Relaxed surfaces of HfGeTe (P4/nmm)

Miller indices refer to the conventional cell with roughly a = 3.8 Å, c = 8.6 Å. A slab's termination, or an adsorbate's site, needn't be the most stable one. Unless it was free, the lattice is the bulk crystal's, which may come from another functional.

A (001) slab (4 Ge, 4 Hf and 4 Te atoms), relaxed in r2SCAN:
12
Lattice="3.8792 0 0 0 3.8792 0 0 0 29.9869" pbc="T T F"
Te 2.909 2.909 7.359
Hf 0.97 0.97 8.651
Ge 2.909 0.97 10.729
Ge 0.97 2.909 10.729
Hf 2.909 2.909 12.833
Te 0.97 0.97 13.958
Te 2.909 2.909 16.029
Hf 0.97 0.97 17.154
Ge 2.909 0.97 19.258
Ge 0.97 2.909 19.258
Hf 2.909 2.909 21.336
Te 0.97 0.97 22.628

A (111) slab (10 Ge, 10 Hf and 10 Te atoms), relaxed in r2SCAN:
30
Lattice="5.486 0 0 2.743 8.9718 0 0 0 26.778" pbc="T T F"
Te 2.743 2.507 7.537
Hf 5.486 1.502 7.879
Ge 4.115 8.085 8.23
Ge 6.858 8.085 8.23
Te 5.486 4.627 8.292
Hf 2.743 5.659 8.881
Hf 2.743 0.752 10.145
Te 5.486 1.853 10.591
Ge 4.102 7.297 10.76
Ge 6.87 7.297 10.76
Te 2.743 3.792 11.032
Hf 5.486 4.865 11.399
Hf 2.743 8.851 12.787
Te 2.743 0.971 13.052
Ge 4.131 6.456 13.389
Ge 6.841 6.456 13.389
Te 5.486 2.969 13.726
Hf 2.743 4.061 13.991
Hf 5.486 8.047 15.379
Te 5.486 0.148 15.746
Ge 4.102 5.615 16.018
Ge 6.87 5.615 16.018
Te 2.743 2.088 16.187
Hf 5.486 3.188 16.633
Hf 2.743 7.253 17.897
Ge 4.114 4.827 18.548
Ge 6.857 4.827 18.548
Te 5.486 8.285 18.486
Hf 2.743 2.438 18.899
Te 5.486 1.433 19.24

A (110) slab (10 Ge, 10 Hf and 10 Te atoms), relaxed in r2SCAN:
30
Lattice="5.486 0 0 0 8.5422 0 0 0 28.7149" pbc="T T F"
Ge 1.371 0 7.832
Te 5.467 3.064 8.597
Te 2.762 5.478 8.597
Hf 2.724 2.079 9.073
Hf 0.019 6.463 9.073
Ge 4.114 0 10.221
Ge 1.371 0 10.357
Hf 0.002 2.114 11.615
Te 2.745 3.27 11.621
Te 5.484 5.273 11.621
Hf 2.741 6.428 11.615
Ge 1.371 0 13.045
Ge 4.114 0 12.974
Hf 2.743 2.096 14.357
Te 5.482 3.216 14.357
Te 2.746 5.326 14.357
Hf 0 6.446 14.357
Ge 1.371 0 15.67
Ge 4.114 0 15.741
Hf 0.002 2.114 17.1
Te 2.745 3.27 17.094
Te 5.484 5.273 17.094
Hf 2.741 6.428 17.1
Ge 1.371 0 18.358
Ge 4.114 0 18.493
Hf 2.724 2.079 19.642
Hf 0.019 6.463 19.642
Te 5.467 3.064 20.117
Te 2.762 5.478 20.117
Ge 1.371 0 20.882
